Relaxed structures: P63/mmc Er(10-11) on Cmcm NaAlF4(010)

5 cells of Er(10-11) on 6 of NaAlF4(010), with [1-543] along [100]; the film is strained by +1.1% and −1.1% in the plane and +0.0% along its normal. The learned potential PET-MAD placed the film on the substrate, for up to three pairs of terminations. DFT then relaxed up to 6 Å on each side of the interface, with the rest of the substrate held and the rest of the film rigid, and the same atoms of each slab alone.

The interface (Al36Er50F144Na36), relaxed in r2SCAN+rVV10:
266
Lattice="-10.819 0 0 -3.6063 -10.4296 0 0 0 48" pbc="T T F"
F -10.82 -10.393 7.092
F -7.214 -10.393 7.092
F -3.608 -10.393 7.092
F -10.82 -7.847 7.102
F -7.213 -7.847 7.102
F -3.607 -7.847 7.102
Na -12.624 -6.513 7.084
Na -9.018 -6.513 7.084
Na -5.412 -6.513 7.084
F -10.82 -5.179 7.092
F -7.214 -5.179 7.092
F -3.608 -5.179 7.092
F -10.82 -2.632 7.102
F -7.213 -2.632 7.102
F -3.607 -2.632 7.102
Na -9.018 -1.298 7.084
Na -5.412 -1.298 7.084
Na -1.806 -1.298 7.084
Al -10.819 -9.125 8.307
Al -7.213 -9.125 8.307
Al -3.607 -9.125 8.307
Al -10.819 -3.911 8.307
Al -7.213 -3.911 8.307
Al -3.607 -3.911 8.307
F -12.623 -9.128 8.402
F -9.017 -9.128 8.402
F -5.41 -9.128 8.402
F -9.017 -3.913 8.402
F -5.41 -3.913 8.402
F -1.804 -3.913 8.402
F -10.821 -7.828 9.613
F -7.215 -7.828 9.613
F -3.609 -7.828 9.613
F -10.819 -5.219 9.605
F -7.213 -5.219 9.605
F -3.607 -5.219 9.605
F -10.821 -2.613 9.613
F -7.215 -2.613 9.613
F -3.609 -2.613 9.613
F -7.213 -0.004 9.605
F -3.607 -0.004 9.605
F 0 -0.004 9.605
F -12.622 -6.518 10.816
F -9.016 -6.518 10.816
F -5.409 -6.518 10.816
F -9.016 -1.303 10.816
F -5.409 -1.303 10.816
F -1.803 -1.303 10.816
Al -10.818 -6.519 10.881
Al -7.212 -6.519 10.881
Al -3.606 -6.519 10.881
Al -10.818 -1.304 10.881
Al -7.212 -1.304 10.881
Al -3.606 -1.304 10.881
F -10.819 -7.764 12.144
F -7.213 -7.764 12.144
F -3.606 -7.764 12.144
F -10.819 -5.274 12.144
F -7.213 -5.274 12.144
F -3.606 -5.274 12.144
F -10.819 -2.549 12.144
F -7.213 -2.549 12.144
F -3.606 -2.549 12.144
F -10.819 -0.059 12.144
F -7.213 -0.059 12.144
F -3.606 -0.059 12.144
Na -12.622 -9.126 12.497
Na -9.016 -9.126 12.497
Na -5.41 -9.126 12.497
Na -9.016 -3.911 12.497
Na -5.41 -3.911 12.497
Na -1.803 -3.911 12.497
Na -10.819 -6.518 14.112
Na -7.213 -6.518 14.112
Na -3.606 -6.518 14.112
Na -10.819 -1.304 14.112
Na -7.213 -1.304 14.112
Na -3.606 -1.304 14.112
F -12.622 -10.371 14.465
F -9.016 -10.371 14.465
F -5.41 -10.371 14.465
F -12.622 -7.881 14.465
F -9.016 -7.881 14.465
F -5.41 -7.881 14.465
F -9.016 -5.156 14.465
F -5.41 -5.156 14.465
F -1.803 -5.156 14.465
F -9.016 -2.666 14.465
F -5.41 -2.666 14.465
F -1.803 -2.666 14.465
Al -12.622 -9.126 15.729
Al -9.016 -9.126 15.729
Al -5.41 -9.126 15.729
Al -9.016 -3.911 15.729
Al -5.41 -3.911 15.729
Al -1.803 -3.911 15.729
F -10.819 -9.126 15.793
F -7.213 -9.126 15.793
F -3.606 -9.126 15.793
F -10.819 -3.911 15.793
F -7.213 -3.911 15.793
F -3.606 -3.911 15.793
F -12.622 -7.822 16.996
F -9.016 -7.822 16.996
F -5.41 -7.822 16.996
F -9.016 -5.215 16.996
F -5.41 -5.215 16.996
F -1.803 -5.215 16.996
F -9.016 -2.607 16.996
F -5.409 -2.607 16.996
F -1.803 -2.607 16.996
F -9.016 0 16.996
F -5.41 0 16.996
F -1.803 0 16.996
F -10.819 -6.518 18.199
F -7.213 -6.518 18.199
F -3.606 -6.518 18.199
F -10.819 -1.304 18.199
F -7.213 -1.304 18.199
F -3.606 -1.304 18.199
Al -12.622 -6.518 18.262
Al -9.016 -6.518 18.262
Al -5.41 -6.518 18.262
Al -9.016 -1.304 18.262
Al -5.41 -1.304 18.262
Al -1.803 -1.304 18.262
F -12.622 -7.764 19.526
F -9.016 -7.764 19.526
F -5.41 -7.764 19.526
F -12.622 -5.274 19.526
F -9.016 -5.274 19.526
F -5.41 -5.274 19.526
F -9.016 -2.549 19.526
F -5.41 -2.549 19.526
F -1.803 -2.549 19.526
F -9.016 -0.059 19.526
F -5.41 -0.059 19.526
F -1.803 -0.059 19.526
Na -10.819 -9.126 19.88
Na -7.213 -9.126 19.88
Na -3.606 -9.126 19.88
Na -10.819 -3.911 19.88
Na -7.213 -3.911 19.88
Na -3.606 -3.911 19.88
Na -12.622 -6.518 21.495
Na -9.016 -6.518 21.495
Na -5.41 -6.518 21.495
Na -9.016 -1.304 21.495
Na -5.41 -1.304 21.495
Na -1.803 -1.304 21.495
F -10.819 -10.371 21.848
F -7.213 -10.371 21.848
F -3.606 -10.371 21.848
F -10.819 -7.881 21.848
F -7.213 -7.881 21.848
F -3.606 -7.881 21.848
F -10.819 -5.156 21.848
F -7.213 -5.156 21.848
F -3.606 -5.156 21.848
F -10.819 -2.666 21.848
F -7.213 -2.666 21.848
F -3.606 -2.666 21.848
F -5.408 -9.168 23.117
Al -10.818 -9.133 23.118
Al -7.196 -9.115 23.119
Al -3.62 -9.131 23.11
Al -10.823 -3.913 23.108
Al -7.208 -3.896 23.111
Al -3.619 -3.905 23.111
F -9.001 -9.161 23.219
F -12.636 -9.09 23.198
F -9.008 -3.916 23.175
F -5.424 -3.94 23.153
F -1.809 -3.853 23.222
F -7.119 -7.682 24.256
F -10.825 -5.278 24.281
F -7.184 -2.509 24.308
F -3.703 -2.543 24.324
F -10.804 -0.068 24.345
F -10.879 -10.4 24.431
F -10.798 -7.896 24.431
F -3.751 -7.833 24.383
F -3.654 -5.224 24.353
F -7.1 -10.332 24.501
F -7.239 -5.086 24.522
F -10.703 -2.702 24.491
F -12.628 -6.618 25.409
F -9.061 -6.555 25.483
F -1.783 -1.522 25.548
Al -10.856 -6.513 25.62
F -5.361 -1.062 25.606
Al -7.272 -6.547 25.67
Al -3.594 -6.519 25.664
Al -10.822 -1.295 25.713
F -8.995 -1.295 25.67
Al -7.152 -1.299 25.695
Al -3.577 -1.318 25.681
F -5.453 -6.378 25.764
Na -9.037 -3.806 26.402
F -7.293 -7.949 26.676
F -10.843 -5.168 26.728
F -7.062 -2.694 26.734
F -3.753 -10.391 26.82
Na -12.628 -9.215 26.754
F -3.405 -5.252 26.821
F -3.743 -2.627 26.816
F -3.56 -7.781 26.869
F -10.925 -7.654 27.003
Na -5.368 -4.207 26.962
F -7.21 -0.127 27.016
F -7.533 -5.404 27.054
Na -1.785 -3.795 27.126
F -10.72 -2.46 27.061
F -3.329 -0.227 27.106
Na -8.992 -9.229 27.21
Na -5.43 -8.895 27.248
Er -11.146 -7.205 29.409
Er -8.139 -5.338 29.414
Er -2.89 -0.908 29.402
Er -10.378 -2.379 29.83
Er -14.03 -9.363 29.913
Er -7.354 -0.213 29.89
Er -5.445 -3.171 30.069
Er -5.168 -6.468 30.264
Er -2.366 -4.445 30.396
Er -8.105 -8.55 30.468
Er -10.574 -4.964 32.201
Er -7.83 -2.837 32.174
Er -5.52 -9.146 32.274
Er -2.681 -7.091 32.325
Er -4.929 -0.825 32.29
Er -1.752 -2.047 32.533
Er -10.494 -8.403 32.645
Er -7.488 -6.252 32.715
Er -9.642 -0.142 32.744
Er -4.607 -4.258 32.891
Er -7.877 -8.943 34.934
Er -4.992 -6.857 34.934
Er -2.107 -4.771 34.934
Er -10.041 -2.685 34.934
Er -7.156 -0.6 34.934
Er -4.775 -10.3 35.383
Er -12.709 -8.214 35.383
Er -9.824 -6.128 35.383
Er -6.939 -4.042 35.383
Er -4.054 -1.956 35.383
Er -10.196 -8.736 37.751
Er -7.311 -6.65 37.751
Er -4.426 -4.564 37.751
Er -1.541 -2.478 37.751
Er -9.475 -0.392 37.751
Er -7.075 -10.099 38.222
Er -4.189 -8.014 38.222
Er -12.123 -5.928 38.222
Er -9.238 -3.842 38.222
Er -6.353 -1.756 38.222
Er -12.497 -8.568 40.429
Er -9.612 -6.482 40.429
Er -6.727 -4.396 40.429
Er -3.841 -2.31 40.429
Er -0.957 -0.224 40.429
Er -9.356 -9.919 40.873
Er -6.471 -7.833 40.873
Er -3.586 -5.747 40.873
Er -11.52 -3.661 40.873
Er -8.635 -1.575 40.873

The strained slab of P63/mmc Er(10-11) alone (Er50), relaxed in r2SCAN+rVV10:
50
Lattice="-10.819 0 0 -3.6063 -10.4296 0 0 0 25.6" pbc="T T F"
Er -3.322 -9.337 7.339
Er -11.256 -7.251 7.339
Er -8.372 -5.164 7.337
Er -5.486 -3.08 7.34
Er -2.602 -0.992 7.338
Er -8.14 -8.55 7.728
Er -5.255 -6.465 7.726
Er -2.369 -4.379 7.726
Er -10.304 -2.292 7.728
Er -7.418 -0.207 7.726
Er -5.625 -9.099 9.865
Er -2.741 -7.013 9.865
Er -10.674 -4.928 9.866
Er -7.789 -2.841 9.865
Er -4.904 -0.755 9.865
Er -10.43 -8.392 10.329
Er -7.544 -6.305 10.328
Er -4.659 -4.22 10.329
Er -1.774 -2.134 10.328
Er -9.708 -0.047 10.329
Er -7.91 -8.919 12.578
Er -5.025 -6.834 12.578
Er -2.14 -4.748 12.578
Er -10.074 -2.662 12.578
Er -7.189 -0.576 12.578
Er -4.808 -10.276 13.027
Er -12.742 -8.19 13.027
Er -9.857 -6.104 13.027
Er -6.971 -4.019 13.027
Er -4.086 -1.933 13.027
Er -10.229 -8.712 15.395
Er -7.343 -6.626 15.395
Er -4.458 -4.54 15.395
Er -1.573 -2.454 15.395
Er -9.507 -0.368 15.395
Er -7.107 -10.076 15.866
Er -4.222 -7.99 15.866
Er -12.156 -5.904 15.866
Er -9.271 -3.818 15.866
Er -6.386 -1.732 15.866
Er -12.529 -8.544 18.073
Er -9.644 -6.458 18.073
Er -6.759 -4.372 18.073
Er -3.874 -2.287 18.073
Er -0.989 -0.201 18.073
Er -9.389 -9.895 18.517
Er -6.504 -7.809 18.517
Er -3.618 -5.723 18.517
Er -11.552 -3.637 18.517
Er -8.667 -1.551 18.517
